Relaxed structures from a DFT study of HNEtMe adsorbed on bare NiAl(110)

They can include metastable forms and reference structures, such as a clean host or a free molecule. Learned potentials proposed many of the starting structures, and made any amorphous part.

A slab (Al32C3H9NNi32), relaxed in r2SCAN+rVV10 with the first 32 atoms held:
77
Lattice="11.4299 0 0 -5.7149 8.0822 0 0 0 27" pbc="T T F"
Al 1.429 0 5
Al 4.286 0 5
Al 7.144 0 5
Al 10.001 0 5
Ni 0 2.021 5
Ni 2.857 2.021 5
Ni 5.715 2.021 5
Ni 8.572 2.021 5
Al -1.429 4.041 5
Al 1.429 4.041 5
Al 4.286 4.041 5
Al 7.144 4.041 5
Ni -2.857 6.062 5
Ni 0 6.062 5
Ni 2.857 6.062 5
Ni 5.715 6.062 5
Ni 0 0 7.021
Ni 2.857 0 7.021
Ni 5.715 0 7.021
Ni 8.572 0 7.021
Al -1.429 2.021 7.021
Al 1.429 2.021 7.021
Al 4.286 2.021 7.021
Al 7.144 2.021 7.021
Ni -2.857 4.041 7.021
Ni 0 4.041 7.021
Ni 2.857 4.041 7.021
Ni 5.715 4.041 7.021
Al -4.286 6.062 7.021
Al -1.429 6.062 7.021
Al 1.429 6.062 7.021
Al 4.286 6.062 7.021
Al 4.287 0.001 9.041
Al 10.002 0.005 9.043
Ni 0.003 2.023 9.007
Ni 2.854 2.02 9.011
Ni 5.717 2.021 9.008
Ni 8.57 2.024 9.008
Al -1.429 4.04 9.041
Al 1.428 4.045 9.035
Al 4.284 4.038 9.043
Al 7.146 4.044 9.032
Ni -2.855 6.062 9.008
Ni -0.001 6.061 9.007
Ni 2.879 6.064 9.043
Ni 5.69 6.062 9.047
Al -4.284 8.078 9.033
Al 1.425 8.081 9.03
Ni 2.858 0.004 10.947
Ni 5.717 0.001 10.944
Ni 8.562 0 10.926
Ni -0.002 4.034 10.946
Ni 2.853 4.039 10.938
Ni 5.721 4.043 10.93
Ni 8.573 4.036 10.945
Ni -5.706 8.081 10.931
Al 1.427 2.019 11.137
Al 4.288 2.024 11.13
Al 7.142 2.021 11.13
Al 10.001 2.011 11.133
Al -4.269 6.06 11.101
Al -1.427 6.061 11.132
Al 1.413 6.055 11.104
Al 4.272 6.053 11.379
H 2.982 7.736 13.444
N 4.416 6.222 13.477
H 5.227 6.845 13.517
H 5.617 4.506 13.671
H 3.915 4.28 14.078
C 3.287 6.934 14.126
C 4.76 4.963 14.168
H 2.453 6.229 14.181
H 4.994 5.133 15.22
H 10.187 0.122 15.409
C 3.627 7.515 15.486
H 2.773 8.08 15.862
H 3.87 6.751 16.225

A slab (Al32C3H9NNi32), relaxed in r2SCAN+rVV10 with the first 32 atoms held:
77
Lattice="11.4299 0 0 -5.7149 8.0822 0 0 0 27" pbc="T T F"
Al 1.429 0 5
Al 4.286 0 5
Al 7.144 0 5
Al 10.001 0 5
Ni 0 2.021 5
Ni 2.857 2.021 5
Ni 5.715 2.021 5
Ni 8.572 2.021 5
Al -1.429 4.041 5
Al 1.429 4.041 5
Al 4.286 4.041 5
Al 7.144 4.041 5
Ni -2.857 6.062 5
Ni 0 6.062 5
Ni 2.857 6.062 5
Ni 5.715 6.062 5
Ni 0 0 7.021
Ni 2.857 0 7.021
Ni 5.715 0 7.021
Ni 8.572 0 7.021
Al -1.429 2.021 7.021
Al 1.429 2.021 7.021
Al 4.286 2.021 7.021
Al 7.144 2.021 7.021
Ni -2.857 4.041 7.021
Ni 0 4.041 7.021
Ni 2.857 4.041 7.021
Ni 5.715 4.041 7.021
Al -4.286 6.062 7.021
Al -1.429 6.062 7.021
Al 1.429 6.062 7.021
Al 4.286 6.062 7.021
Al 4.287 0 9.042
Al 10.001 0.003 9.044
Ni 0.003 2.022 9.007
Ni 2.855 2.017 9.011
Ni 5.717 2.018 9.01
Ni 8.57 2.021 9.01
Al -1.429 4.038 9.04
Al 1.429 4.043 9.036
Al 4.285 4.035 9.042
Al 7.145 4.043 9.033
Ni -2.854 6.061 9.007
Ni -0.001 6.06 9.006
Ni 2.882 6.061 9.041
Ni 5.687 6.061 9.049
Al -4.284 8.077 9.033
Al 1.427 8.079 9.032
Ni 2.858 0.003 10.947
Ni 5.716 0.001 10.944
Ni -0.002 4.035 10.943
Ni 2.86 4.041 10.939
Ni 5.716 4.042 10.931
Ni 8.574 4.035 10.944
Ni -5.708 8.077 10.932
Ni 2.852 8.076 10.934
Al 1.427 2.018 11.135
Al 4.288 2.024 11.135
Al 7.144 2.019 11.132
Al 10.002 2.01 11.135
Al -4.267 6.059 11.094
Al -1.426 6.06 11.132
Al 1.416 6.06 11.094
Al 4.272 6.046 11.41
H 5.242 6.951 13.449
N 4.5 6.249 13.508
H 2.988 7.68 13.596
H 5.968 4.761 13.725
H 1.971 5.311 13.79
H 4.34 4.255 14.162
C 5.05 5.078 14.22
C 3.381 6.895 14.252
C 2.283 5.926 14.639
H 1.412 6.487 14.98
H 3.793 7.378 15.145
H 5.256 5.321 15.267
H 2.589 5.257 15.443

A slab (Al32C3H9NNi32), relaxed in r2SCAN+rVV10 with the first 32 atoms held:
77
Lattice="11.4299 0 0 -5.7149 8.0822 0 0 0 27" pbc="T T F"
Al 1.429 0 5
Al 4.286 0 5
Al 7.144 0 5
Al 10.001 0 5
Ni 0 2.021 5
Ni 2.857 2.021 5
Ni 5.715 2.021 5
Ni 8.572 2.021 5
Al -1.429 4.041 5
Al 1.429 4.041 5
Al 4.286 4.041 5
Al 7.144 4.041 5
Ni -2.857 6.062 5
Ni 0 6.062 5
Ni 2.857 6.062 5
Ni 5.715 6.062 5
Ni 0 0 7.021
Ni 2.857 0 7.021
Ni 5.715 0 7.021
Ni 8.572 0 7.021
Al -1.429 2.021 7.021
Al 1.429 2.021 7.021
Al 4.286 2.021 7.021
Al 7.144 2.021 7.021
Ni -2.857 4.041 7.021
Ni 0 4.041 7.021
Ni 2.857 4.041 7.021
Ni 5.715 4.041 7.021
Al -4.286 6.062 7.021
Al -1.429 6.062 7.021
Al 1.429 6.062 7.021
Al 4.286 6.062 7.021
Al 1.431 0.002 9.031
Al 4.286 -0.001 9.042
Al 7.141 0.004 9.032
Ni -0.024 2.02 9.04
Ni 2.859 2.022 9.006
Ni 5.712 2.021 9.007
Ni 8.6 2.021 9.048
Al -1.428 4.047 9.042
Al 1.428 4.039 9.036
Al 4.287 4.044 9.04
Al 7.143 4.039 9.034
Ni -2.859 6.063 9.011
Ni 0.002 6.064 9.011
Ni 2.854 6.06 9.007
Ni 5.718 6.06 9.01
Al 4.287 8.078 9.044
Ni 0.007 0.003 10.932
Ni 8.565 0.003 10.931
Ni -0.002 4.04 10.939
Ni 2.859 4.046 10.943
Ni 5.713 4.046 10.944
Ni 8.573 4.037 10.932
Ni -2.859 8.079 10.945
Ni 0 8.078 10.948
Al 1.443 2.021 11.092
Al 4.284 2.021 11.133
Al 7.125 2.022 11.094
Al -4.286 6.061 11.132
Al -1.43 6.056 11.136
Al 1.43 6.062 11.136
Al 4.285 6.071 11.135
Al -1.412 2.033 11.405
H 9.069 1.096 13.438
N 9.802 1.808 13.5
H -0.101 0.391 13.575
H 8.315 3.274 13.733
H 0.889 2.773 13.773
C -0.498 1.17 14.236
C 9.24 2.966 14.221
H -1.492 3.8 14.165
C 0.592 2.148 14.62
H 1.472 1.595 14.95
H 10.53 0.679 15.129
H 9.043 2.715 15.268
H 0.284 2.81 15.43

A slab (Al32C3H9NNi32), relaxed in r2SCAN+rVV10 with the first 32 atoms held:
77
Lattice="11.4299 0 0 -5.7149 8.0822 0 0 0 27" pbc="T T F"
Al 1.429 0 5
Al 4.286 0 5
Al 7.144 0 5
Al 10.001 0 5
Ni 0 2.021 5
Ni 2.857 2.021 5
Ni 5.715 2.021 5
Ni 8.572 2.021 5
Al -1.429 4.041 5
Al 1.429 4.041 5
Al 4.286 4.041 5
Al 7.144 4.041 5
Ni -2.857 6.062 5
Ni 0 6.062 5
Ni 2.857 6.062 5
Ni 5.715 6.062 5
Ni 0 0 7.021
Ni 2.857 0 7.021
Ni 5.715 0 7.021
Ni 8.572 0 7.021
Al -1.429 2.021 7.021
Al 1.429 2.021 7.021
Al 4.286 2.021 7.021
Al 7.144 2.021 7.021
Ni -2.857 4.041 7.021
Ni 0 4.041 7.021
Ni 2.857 4.041 7.021
Ni 5.715 4.041 7.021
Al -4.286 6.062 7.021
Al -1.429 6.062 7.021
Al 1.429 6.062 7.021
Al 4.286 6.062 7.021
Al 1.428 0 9.041
Al 4.287 -0.001 9.041
Al 7.144 0 9.042
Al 10.001 0.001 9.043
Ni -0.001 2.022 9.011
Ni 2.857 2.02 9.012
Ni 5.716 2.021 9.014
Ni 8.572 2.021 9.014
Al -1.428 4.041 9.042
Al 1.428 4.041 9.044
Al 4.286 4.04 9.042
Al 7.144 4.04 9.042
Ni -2.857 6.061 9.014
Ni 0 6.061 9.014
Ni 2.857 6.062 9.014
Ni 5.714 6.061 9.015
Ni 0 4.038 10.948
Ni 8.572 4.039 10.947
Ni -2.857 8.079 10.945
Ni 0.001 8.079 10.947
Ni 2.855 8.08 10.946
Ni 5.715 8.076 10.948
Ni 2.859 4.037 10.95
Ni 5.712 4.038 10.951
Al 1.426 2.016 11.138
Al 4.288 2.015 11.135
Al 7.144 2.019 11.143
Al 10.001 2.018 11.142
Al -4.285 6.058 11.135
Al -1.428 6.059 11.142
Al 1.427 6.06 11.139
Al 4.285 6.061 11.139
H 5.612 4.024 13.669
H 3.112 3.94 13.796
H 4.375 6.134 13.849
H 6.881 6.208 13.857
H 7.734 4.718 14.327
N 5.66 4.574 14.526
C 6.878 5.351 14.562
C 3.217 4.524 14.716
C 4.465 5.38 14.666
H 2.323 5.142 14.816
H 3.263 3.828 15.555
H 7.017 5.768 15.563
H 4.564 5.968 15.585

A slab (Al32C3H9NNi32), relaxed in rev-vdW-DF2 with the first 32 atoms held:
77
Lattice="11.5225 0 0 -5.7612 8.1476 0 0 0 27.2187" pbc="T T F"
Al 1.441 0 5.04
Al 4.321 0 5.04
Al 7.202 0 5.04
Al 10.082 0 5.04
Ni 0 2.037 5.04
Ni 2.88 2.037 5.04
Ni 5.761 2.037 5.04
Ni 8.641 2.037 5.04
Al -1.441 4.074 5.04
Al 1.441 4.074 5.04
Al 4.321 4.074 5.04
Al 7.202 4.074 5.04
Ni -2.88 6.111 5.04
Ni 0 6.111 5.04
Ni 2.88 6.111 5.04
Ni 5.761 6.111 5.04
Ni 0 0 7.078
Ni 2.88 0 7.078
Ni 5.761 0 7.078
Ni 8.641 0 7.078
Al -1.441 2.037 7.078
Al 1.441 2.037 7.078
Al 4.321 2.037 7.078
Al 7.202 2.037 7.078
Ni -2.88 4.074 7.078
Ni 0 4.074 7.078
Ni 2.88 4.074 7.078
Ni 5.761 4.074 7.078
Al -4.321 6.111 7.078
Al -1.441 6.111 7.078
Al 1.441 6.111 7.078
Al 4.321 6.111 7.078
Al 4.321 0.002 9.118
Al 7.196 0 9.106
Al 10.083 0.002 9.118
Ni 0.003 2.039 9.077
Ni 2.878 2.038 9.081
Ni 5.761 2.039 9.078
Ni 8.64 2.038 9.078
Al -1.441 4.072 9.117
Al 1.438 4.077 9.112
Al 4.319 4.074 9.118
Al 7.205 4.077 9.107
Ni -2.878 6.112 9.079
Ni -0.001 6.11 9.077
Ni 2.898 6.114 9.107
Ni 5.74 6.111 9.113
Al -4.317 8.145 9.109
Ni 0.007 -0.001 11.025
Ni 2.882 0.004 11.042
Ni 5.761 0.001 11.038
Ni 8.633 0.001 11.016
Ni -0.004 4.067 11.04
Ni 2.879 4.072 11.031
Ni 5.765 4.076 11.02
Ni 8.643 4.069 11.039
Al 1.439 2.035 11.237
Al 4.323 2.042 11.232
Al 7.2 2.038 11.229
Al 10.081 2.027 11.235
Al -4.308 6.11 11.201
Al -1.439 6.11 11.234
Al 1.428 6.104 11.202
Al 4.306 6.101 11.479
H 3.004 7.788 13.543
N 4.458 6.282 13.598
H 5.269 6.922 13.621
H 5.685 4.572 13.786
H 3.976 4.329 14.215
C 3.316 6.989 14.239
C 4.822 5.027 14.293
H 2.482 6.271 14.291
H 5.067 5.203 15.351
H 10.238 0.144 15.531
C 3.636 7.584 15.603
H 2.763 8.142 15.971
H 3.885 6.822 16.354

A slab (Al32C3H9NNi32), relaxed in vdW-DF2 with the first 32 atoms held:
77
Lattice="11.7522 0 0 -5.8761 8.3101 0 0 0 27.7614" pbc="T T F"
Al 1.469 0 5.141
Al 4.407 0 5.141
Al 7.346 0 5.141
Al 10.283 0 5.141
Ni 0 2.078 5.141
Ni 2.938 2.078 5.141
Ni 5.876 2.078 5.141
Ni 8.814 2.078 5.141
Al -1.469 4.155 5.141
Al 1.469 4.155 5.141
Al 4.407 4.155 5.141
Al 7.346 4.155 5.141
Ni -2.938 6.233 5.141
Ni 0 6.233 5.141
Ni 2.938 6.233 5.141
Ni 5.876 6.233 5.141
Ni 0 0 7.219
Ni 2.938 0 7.219
Ni 5.876 0 7.219
Ni 8.814 0 7.219
Al -1.469 2.078 7.219
Al 1.469 2.078 7.219
Al 4.407 2.078 7.219
Al 7.346 2.078 7.219
Ni -2.938 4.155 7.219
Ni 0 4.155 7.219
Ni 2.938 4.155 7.219
Ni 5.876 4.155 7.219
Al -4.407 6.233 7.219
Al -1.469 6.233 7.219
Al 1.469 6.233 7.219
Al 4.407 6.233 7.219
Ni 0.003 2.079 9.249
Al 4.407 0.001 9.312
Al 7.342 0.001 9.303
Ni 2.936 2.079 9.252
Ni 5.875 2.08 9.25
Ni 8.814 2.078 9.25
Al -1.469 4.155 9.312
Al 1.47 4.158 9.31
Al 4.404 4.159 9.307
Al 7.347 4.157 9.304
Ni -2.938 6.234 9.251
Ni 0.002 6.231 9.251
Ni 2.949 6.235 9.259
Ni 5.862 6.234 9.265
Al -4.406 8.308 9.307
Al 4.409 8.309 9.307
Ni 2.937 0.004 11.282
Ni 5.879 0.001 11.279
Ni 0 4.15 11.281
Ni 2.954 4.162 11.277
Ni 5.863 4.165 11.262
Ni 8.814 4.152 11.28
Ni 2.949 8.306 11.257
Ni 5.865 8.303 11.269
Al -4.403 6.232 11.429
Al 1.467 6.228 11.431
Al 1.468 2.076 11.464
Al 4.409 2.08 11.464
Al 7.344 2.079 11.456
Al 10.283 2.073 11.467
Al -1.467 6.233 11.467
Al 4.39 6.225 11.799
N 4.55 6.386 13.984
H 5.383 6.982 14.028
H 3.136 7.945 13.964
H 5.714 4.623 14.188
H 4.001 4.435 14.592
C 3.426 7.145 14.649
C 4.865 5.094 14.683
H 2.58 6.458 14.723
H 5.1 5.254 15.737
H 10.52 0.107 15.927
C 3.79 7.74 16.017
H 8.821 0.009 16.394
H 4.029 6.976 16.758
